Computed properties of Mn2NiO8 (P-3)

The starting structure is a guess, made by putting other elements into another crystal's structure, and relaxing or resizing it with learned potentials.

Our DFT code relaxed the cell in r2SCAN+rVV10, with our DFT code's soft PAW datasets, plane waves to 500 eV, Gaussian smearing of 0.02 eV. That geometry also served for the hybrid HSE06 (our DFT code). A copy was also relaxed with rVV10 (our DFT code).

Computing times, on virtual CPUs of a shared AMD EPYC server
Method | k-points | One run
r2SCAN+rVV10 (our DFT code) | 6×6×4 | 57 s on 1 CPU
r2SCAN+rVV10 (VASP) | 6×6×4 | not given
rVV10 (our DFT code) | 6×6×4 | 35 s on 1 CPU
r2SCAN (our DFT code) | 6×6×4 | 59 s on 2 CPUs
MS-B86bl (VASP) | 6×6×4 | not given
HISS (our DFT code) | 3×3×2 | 61 s on 1 CPU
HSE06 (our DFT code) | 3×3×2 | 51 s on 1 CPU
One run is the wall time to compute the 11-atom cell from scratch, at fixed geometry with those k-points, plus any analysis of its bands, orbitals and charges, which differs between methods.

The formation energy's elemental references include antiferromagnetic fcc Mn. Bulk Mn2NiO8 was computed with parallel spins. At its relaxed geometry under rVV10, the lower of two antiparallel starts ends within 15 meV per magnetic atom, so the true order is left open.

The crystal is trigonal (P-3). Its primitive cell in fractional coordinates:
a, b, c = 4.893, 4.893, 6.769 Å; α, β, γ = 90°, 90°, 120°
O 0.3333 0.6667 0.4812
O 0.6667 0.3333 0.5188
O 0.0397 0.3402 0.17
O 0.9603 0.6598 0.83
O 0.6598 0.6995 0.17
O 0.3402 0.3005 0.83
O 0.3005 0.9603 0.17
O 0.6995 0.0397 0.83
Mn 0.3333 0.6667 0.2503
Mn 0.6667 0.3333 0.7497
Ni 0 0 0

Property | r2SCAN+rVV10 | HSE06 | rVV10
Band gap (eV) | 0.95 | 1.95 | 0.42
Formation energy (eV/atom) | −1.193 | n/a | −1.287
Spin moment per atom (μB) | 0.18 | 0.18 | 0.18
Volume per atom (Å³) | 12.76 | n/a | 13.15
Bulk modulus (GPa) | n/a | n/a | 27

In r2SCAN+rVV10 the valence edge is mainly O p and Ni d; the conduction edge is mainly Mn d and O p. PBEsol+DMFT in the program w2dynamics has no result, as its self-consistent loop didn't settle.

At 0 K, rVV10 finds no imaginary vibration at the zone centre.